Relaxed structures from a DFT study of CCHCO adsorbed on Rh(211)

They can include metastable forms and reference structures, such as a clean host or a free molecule. Learned potentials proposed many of the starting structures, and made any amorphous part.

A slab (C3HORh72), relaxed in rev-vdW-DF2 with the first 36 atoms held:
77
Lattice="10.4379 0 0 -2.0876 10.227 0 0 0 25" pbc="T T F"
Rh 9.394 0.852 6
Rh 7.307 2.557 6
Rh 5.219 4.261 6
Rh 3.131 5.966 6
Rh 1.044 7.67 6
Rh -1.044 9.375 6
Rh 3.479 0 6.778
Rh 1.392 1.704 6.778
Rh -0.696 3.409 6.778
Rh 7.654 5.114 6.778
Rh 5.567 6.818 6.778
Rh 3.479 8.523 6.778
Rh 5.915 0.852 7.556
Rh 3.827 2.557 7.556
Rh 1.74 4.261 7.556
Rh -0.348 5.966 7.556
Rh 8.002 7.67 7.556
Rh 5.915 9.375 7.556
Rh 0 0 8.334
Rh 8.35 1.704 8.334
Rh 6.263 3.409 8.334
Rh 4.175 5.114 8.334
Rh 2.088 6.818 8.334
Rh 0 8.523 8.334
Rh 2.436 0.852 9.112
Rh 0.348 2.557 9.112
Rh 8.698 4.261 9.112
Rh 6.611 5.966 9.112
Rh 4.523 7.67 9.112
Rh 2.436 9.375 9.112
Rh 6.959 0 9.89
Rh 4.871 1.704 9.89
Rh 2.783 3.409 9.89
Rh 0.696 5.114 9.89
Rh -1.392 6.818 9.89
Rh 6.959 8.523 9.89
Rh 9.371 0.843 10.629
Rh 5.217 4.261 10.639
Rh 1.037 7.656 10.645
Rh -1.05 9.359 10.649
Rh 7.289 2.547 10.65
Rh 3.119 5.95 10.654
Rh 1.378 1.68 11.4
Rh 9.72 3.384 11.393
Rh 7.641 5.095 11.403
Rh 5.549 6.797 11.398
Rh 3.461 8.497 11.399
Rh 1.37 10.204 11.411
Rh 5.907 0.851 12.179
Rh 3.828 2.562 12.166
Rh 1.737 4.26 12.177
Rh -0.337 5.978 12.175
Rh 7.998 7.651 12.187
Rh 5.923 9.372 12.183
Rh 10.401 0.021 13.01
Rh 8.345 1.7 13.018
Rh 6.248 3.405 13.032
Rh 4.166 5.117 13.038
Rh 2.074 6.824 13.027
Rh -0.015 8.495 13.159
Rh 0.326 2.591 13.702
Rh 8.676 4.207 13.698
Rh 6.57 5.935 13.693
Rh 4.528 7.669 13.701
Rh 2.474 9.354 13.71
Rh 2.417 0.848 13.819
Rh 4.833 1.659 14.411
Rh 2.746 3.37 14.41
Rh 0.66 5.076 14.414
Rh 4.848 10.194 14.417
Rh 8.966 6.692 14.469
Rh 6.965 8.513 14.499
C -0.892 9.68 14.509
C -1.709 9.314 15.634
C 8.697 7.905 16.043
H -1.968 10.072 16.387
O 8.525 7.391 17.13

A slab (C3HORh72), relaxed in rev-vdW-DF2 with the first 36 atoms held:
77
Lattice="10.4379 0 0 -2.0876 10.227 0 0 0 25" pbc="T T F"
Rh 9.394 0.852 6
Rh 7.307 2.557 6
Rh 5.219 4.261 6
Rh 3.131 5.966 6
Rh 1.044 7.67 6
Rh -1.044 9.375 6
Rh 3.479 0 6.778
Rh 1.392 1.704 6.778
Rh -0.696 3.409 6.778
Rh 7.654 5.114 6.778
Rh 5.567 6.818 6.778
Rh 3.479 8.523 6.778
Rh 5.915 0.852 7.556
Rh 3.827 2.557 7.556
Rh 1.74 4.261 7.556
Rh -0.348 5.966 7.556
Rh 8.002 7.67 7.556
Rh 5.915 9.375 7.556
Rh 0 0 8.334
Rh 8.35 1.704 8.334
Rh 6.263 3.409 8.334
Rh 4.175 5.114 8.334
Rh 2.088 6.818 8.334
Rh 0 8.523 8.334
Rh 2.436 0.852 9.112
Rh 0.348 2.557 9.112
Rh 8.698 4.261 9.112
Rh 6.611 5.966 9.112
Rh 4.523 7.67 9.112
Rh 2.436 9.375 9.112
Rh 6.959 0 9.89
Rh 4.871 1.704 9.89
Rh 2.783 3.409 9.89
Rh 0.696 5.114 9.89
Rh -1.392 6.818 9.89
Rh 6.959 8.523 9.89
Rh 9.395 0.85 10.639
Rh 5.215 4.237 10.629
Rh 3.117 5.957 10.649
Rh 1.031 7.661 10.645
Rh 7.301 2.538 10.651
Rh -1.056 9.36 10.654
Rh 1.375 1.682 11.398
Rh 9.726 3.392 11.403
Rh 7.634 5.087 11.393
Rh 5.545 6.8 11.4
Rh 3.461 8.497 11.411
Rh 1.37 10.205 11.399
Rh 5.915 0.844 12.179
Rh 3.823 2.564 12.183
Rh 1.722 4.253 12.187
Rh -0.338 5.979 12.175
Rh 8.002 7.668 12.177
Rh 5.92 9.377 12.166
Rh 8.349 1.69 13.032
Rh 6.26 3.403 13.018
Rh 4.203 5.081 13.01
Rh 0.009 8.511 13.027
Rh -2.082 10.219 13.038
Rh 2.063 6.798 13.159
Rh 2.433 0.857 13.701
Rh 0.326 2.511 13.694
Rh 8.65 4.229 13.698
Rh 6.648 5.952 13.702
Rh 2.407 9.409 13.71
Rh 4.523 7.652 13.819
Rh 4.843 1.675 14.417
Rh 9.017 6.776 14.415
Rh 6.928 8.478 14.41
Rh 4.834 10.181 14.411
Rh 2.773 3.413 14.499
Rh 0.589 5.011 14.469
C 3.401 6.176 14.509
C 3.206 5.303 15.633
C 1.831 4.996 16.044
H 4.001 5.202 16.386
O 1.361 4.731 17.132

A slab (C3HORh72), relaxed in rev-vdW-DF2 with the first 36 atoms held:
77
Lattice="10.4379 0 0 -2.0876 10.227 0 0 0 25" pbc="T T F"
Rh 9.394 0.852 6
Rh 7.307 2.557 6
Rh 5.219 4.261 6
Rh 3.131 5.966 6
Rh 1.044 7.67 6
Rh -1.044 9.375 6
Rh 3.479 0 6.778
Rh 1.392 1.704 6.778
Rh -0.696 3.409 6.778
Rh 7.654 5.114 6.778
Rh 5.567 6.818 6.778
Rh 3.479 8.523 6.778
Rh 5.915 0.852 7.556
Rh 3.827 2.557 7.556
Rh 1.74 4.261 7.556
Rh -0.348 5.966 7.556
Rh 8.002 7.67 7.556
Rh 5.915 9.375 7.556
Rh 0 0 8.334
Rh 8.35 1.704 8.334
Rh 6.263 3.409 8.334
Rh 4.175 5.114 8.334
Rh 2.088 6.818 8.334
Rh 0 8.523 8.334
Rh 2.436 0.852 9.112
Rh 0.348 2.557 9.112
Rh 8.698 4.261 9.112
Rh 6.611 5.966 9.112
Rh 4.523 7.67 9.112
Rh 2.436 9.375 9.112
Rh 6.959 0 9.89
Rh 4.871 1.704 9.89
Rh 2.783 3.409 9.89
Rh 0.696 5.114 9.89
Rh -1.392 6.818 9.89
Rh 6.959 8.523 9.89
Rh 9.381 0.841 10.647
Rh 3.123 5.951 10.648
Rh 1.04 7.656 10.645
Rh -1.057 9.368 10.645
Rh 7.297 2.548 10.652
Rh 5.213 4.25 10.652
Rh 1.376 1.672 11.406
Rh 9.723 3.386 11.397
Rh 7.638 5.093 11.402
Rh 5.548 6.795 11.397
Rh 3.45 8.501 11.406
Rh 1.38 10.213 11.391
Rh 5.904 0.855 12.176
Rh 3.832 2.547 12.176
Rh 1.739 4.257 12.174
Rh -0.352 5.967 12.193
Rh 8.005 7.667 12.192
Rh 5.91 9.373 12.174
Rh 10.405 0.01 13.01
Rh 8.344 1.703 13.034
Rh 6.265 3.412 13.047
Rh 4.175 5.107 13.034
Rh 2.104 6.788 13.01
Rh -0.023 8.494 13.021
Rh 0.338 2.549 13.698
Rh 8.69 4.238 13.703
Rh 6.59 5.953 13.703
Rh 4.517 7.66 13.698
Rh 2.408 0.858 13.793
Rh 2.445 9.349 13.794
Rh 4.878 1.714 14.428
Rh 2.752 3.374 14.413
Rh 0.681 5.06 14.417
Rh 6.909 8.498 14.417
Rh 4.842 10.189 14.413
Rh 9.036 6.806 14.475
C 0.64 9.309 14.705
C 0.265 8.86 15.967
C -0.639 7.756 16.066
H 0.634 9.32 16.892
O -1.124 7.171 17.023

A slab (C3HORh72), relaxed in rev-vdW-DF2 with the first 36 atoms held:
77
Lattice="10.4379 0 0 -2.0876 10.227 0 0 0 25" pbc="T T F"
Rh 9.394 0.852 6
Rh 7.307 2.557 6
Rh 5.219 4.261 6
Rh 3.131 5.966 6
Rh 1.044 7.67 6
Rh -1.044 9.375 6
Rh 3.479 0 6.778
Rh 1.392 1.704 6.778
Rh -0.696 3.409 6.778
Rh 7.654 5.114 6.778
Rh 5.567 6.818 6.778
Rh 3.479 8.523 6.778
Rh 5.915 0.852 7.556
Rh 3.827 2.557 7.556
Rh 1.74 4.261 7.556
Rh -0.348 5.966 7.556
Rh 8.002 7.67 7.556
Rh 5.915 9.375 7.556
Rh 0 0 8.334
Rh 8.35 1.704 8.334
Rh 6.263 3.409 8.334
Rh 4.175 5.114 8.334
Rh 2.088 6.818 8.334
Rh 0 8.523 8.334
Rh 2.436 0.852 9.112
Rh 0.348 2.557 9.112
Rh 8.698 4.261 9.112
Rh 6.611 5.966 9.112
Rh 4.523 7.67 9.112
Rh 2.436 9.375 9.112
Rh 6.959 0 9.89
Rh 4.871 1.704 9.89
Rh 2.783 3.409 9.89
Rh 0.696 5.114 9.89
Rh -1.392 6.818 9.89
Rh 6.959 8.523 9.89
Rh 9.373 0.843 10.647
Rh 3.126 5.95 10.649
Rh 1.052 7.651 10.622
Rh -1.061 9.372 10.629
Rh 7.295 2.551 10.654
Rh 5.213 4.257 10.652
Rh 1.381 1.679 11.411
Rh 9.718 3.388 11.404
Rh 7.633 5.099 11.401
Rh 5.543 6.805 11.412
Rh 3.45 8.508 11.428
Rh 1.387 10.216 11.399
Rh 5.907 0.846 12.19
Rh 3.838 2.551 12.172
Rh 1.744 4.249 12.172
Rh -0.342 5.955 12.168
Rh 7.989 7.671 12.19
Rh 5.92 9.358 12.221
Rh -0.036 8.475 12.905
Rh 10.412 0.04 12.97
Rh 8.332 1.701 13.038
Rh 2.095 6.777 13.006
Rh 6.265 3.42 13.055
Rh 4.18 5.114 13.051
Rh 0.332 2.563 13.702
Rh 8.689 4.283 13.706
Rh 6.609 5.974 13.705
Rh 4.484 7.66 13.707
Rh 2.379 0.851 13.798
Rh 2.354 9.322 13.863
Rh 4.858 1.703 14.428
Rh 2.75 3.366 14.414
Rh 0.675 5.073 14.415
Rh 4.792 10.173 14.423
Rh -1.309 6.829 14.509
Rh 7.024 8.608 14.502
C 0.452 9.273 14.644
C -0.316 8.557 15.637
C 8.659 8.559 15.72
H 0.187 8.227 16.556
O 7.887 8.578 16.692

A slab (C3HORh72), relaxed in rev-vdW-DF2 with the first 36 atoms held:
77
Lattice="10.4379 0 0 -2.0876 10.227 0 0 0 25" pbc="T T F"
Rh 9.394 0.852 6
Rh 7.307 2.557 6
Rh 5.219 4.261 6
Rh 3.131 5.966 6
Rh 1.044 7.67 6
Rh -1.044 9.375 6
Rh 3.479 0 6.778
Rh 1.392 1.704 6.778
Rh -0.696 3.409 6.778
Rh 7.654 5.114 6.778
Rh 5.567 6.818 6.778
Rh 3.479 8.523 6.778
Rh 5.915 0.852 7.556
Rh 3.827 2.557 7.556
Rh 1.74 4.261 7.556
Rh -0.348 5.966 7.556
Rh 8.002 7.67 7.556
Rh 5.915 9.375 7.556
Rh 0 0 8.334
Rh 8.35 1.704 8.334
Rh 6.263 3.409 8.334
Rh 4.175 5.114 8.334
Rh 2.088 6.818 8.334
Rh 0 8.523 8.334
Rh 2.436 0.852 9.112
Rh 0.348 2.557 9.112
Rh 8.698 4.261 9.112
Rh 6.611 5.966 9.112
Rh 4.523 7.67 9.112
Rh 2.436 9.375 9.112
Rh 6.959 0 9.89
Rh 4.871 1.704 9.89
Rh 2.783 3.409 9.89
Rh 0.696 5.114 9.89
Rh -1.392 6.818 9.89
Rh 6.959 8.523 9.89
Rh 5.213 4.254 10.643
Rh 9.395 0.828 10.688
Rh 7.298 2.541 10.653
Rh 3.116 5.952 10.652
Rh 1.03 7.658 10.651
Rh -1.053 9.365 10.656
Rh 1.377 1.677 11.407
Rh 9.725 3.384 11.392
Rh 7.632 5.087 11.399
Rh 5.542 6.793 11.397
Rh 3.452 8.501 11.391
Rh 1.362 10.197 11.403
Rh 5.91 0.849 12.174
Rh 3.833 2.561 12.164
Rh 1.737 4.258 12.176
Rh -0.358 5.965 12.175
Rh 7.987 7.658 12.152
Rh 5.902 9.365 12.176
Rh 8.347 1.688 13.034
Rh 6.259 3.407 13.037
Rh 4.17 5.113 13.026
Rh 2.06 6.827 13.03
Rh -0.014 8.544 13.091
Rh 0.016 0.04 13.232
Rh 0.33 2.613 13.706
Rh 8.675 4.231 13.686
Rh 6.582 5.923 13.689
Rh 4.47 7.633 13.676
Rh 2.447 9.365 13.7
Rh 2.505 0.917 13.793
Rh 4.901 1.688 14.426
Rh 2.772 3.448 14.419
Rh 0.643 5.095 14.415
Rh 9.004 6.767 14.448
Rh 6.873 8.421 14.431
Rh 4.84 10.152 14.41
C -1.472 8.783 14.622
C -1.426 9.995 15.368
C 1.986 0.429 15.621
H 10.315 0.039 16.091
O 2.508 0.644 16.686
